Relaxed crystal structures

Th3Mn2Fe5Co2 (C2/m), relaxed in r2SCAN:
{"group": "C2/m", "cell": {"a": 9.286, "b": 5.216, "c": 8.822, "beta": 110.11}, "sites": [["Th", "2a", 0, 0, 0], ["Th", "4i", 0.1417, 0, 0.4261], ["Fe", "2d", 0, 0.5, 0.5], ["Co", "4i", 0.3022, 0, 0.0028], ["Mn", "4i", 0.5755, 0, 0.2256], ["Fe", "8j", 0.3384, 0.2473, 0.2397]]}

HfTaFe3Co (R3m), relaxed in r2SCAN:
{"group": "R3m", "cell": {"a": 4.894, "c": 11.964}, "sites": [["Hf", "3a", 0, 0, 0.375], ["Ta", "3a", 0, 0, 0.6252], ["Co", "3a", 0, 0, 0.0005], ["Fe", "9b", 0.4994, 0.5006, 0.5005]]}

Mn4Co3Ir5Ga4 (P-43m), relaxed in r2SCAN:
{"group": "P-43m", "cell": {"a": 5.975}, "sites": [["Ir", "1a", 0, 0, 0], ["Co", "3c", 0, 0.5, 0.5], ["Ir", "1b", 0.5, 0.5, 0.5], ["Ir", "3d", 0.5, 0, 0], ["Mn", "4e", 0.2535, 0.2535, 0.2535], ["Ga", "4e", 0.748, 0.748, 0.748]]}

Hf4Fe5Co2Ni (P2), relaxed in r2SCAN:
{"group": "P2", "cell": {"a": 4.955, "b": 4.919, "c": 6.988, "beta": 91.01}, "sites": [["Hf", "2e", 0.2461, 0, 0.374], ["Hf", "2e", 0.2497, 0.4969, 0.1233], ["Ni", "1a", 0, -0.003, 0], ["Fe", "1c", 0.5, 0.0016, 0], ["Fe", "1b", 0, 0.5021, 0.5], ["Fe", "1d", 0.5, 0.5035, 0.5], ["Co", "2e", 0.7443, 0.2517, 0.2515], ["Fe", "2e", 0.7459, 0.7521, 0.2511]]}

Hf8Fe11Co4Zn (C2/m), relaxed in r2SCAN:
{"group": "C2/m", "cell": {"a": 9.963, "b": 9.904, "c": 6.998, "beta": 89.65}, "sites": [["Hf", "4i", 0.377, 0, 0.377], ["Hf", "4i", 0.8751, 0, 0.3775], ["Hf", "8j", 0.1261, 0.2516, 0.875], ["Zn", "2a", 0, 0, 0], ["Fe", "2b", 0, 0.5, 0], ["Fe", "4f", 0.25, 0.25, 0.5], ["Fe", "4i", 0.2524, 0, 0.0057], ["Fe", "4h", 0, 0.2489, 0.5], ["Fe", "8j", 0.6256, 0.1249, 0.2493], ["Co", "8j", 0.1271, 0.1263, 0.2542]]}

Hf8Fe11Co4Zn (Pmm2), relaxed in r2SCAN:
{"group": "Pmm2", "cell": {"a": 4.982, "b": 8.065, "c": 8.622}, "sites": [["Hf", "2g", 0, 0.1895, 0.333], ["Hf", "2h", 0.5, 0.1909, 0.8361], ["Hf", "2g", 0, 0.3121, 0.6663], ["Hf", "2h", 0.5, 0.3125, 0.1688], ["Zn", "1a", 0, 0, 0.8309], ["Fe", "1c", 0.5, 0, 0.3244], ["Co", "2e", 0.2504, 0, 0.0891], ["Co", "2e", 0.2486, 0, 0.5799], ["Fe", "1b", 0, 0.5, 0.1709], ["Fe", "1d", 0.5, 0.5, 0.6689], ["Fe", "2f", 0.2504, 0.5, 0.9176], ["Fe", "2f", 0.2495, 0.5, 0.4195], ["Fe", "2g", 0, 0.2484, 0.0062], ["Fe", "2h", 0.5, 0.2443, 0.503]]}
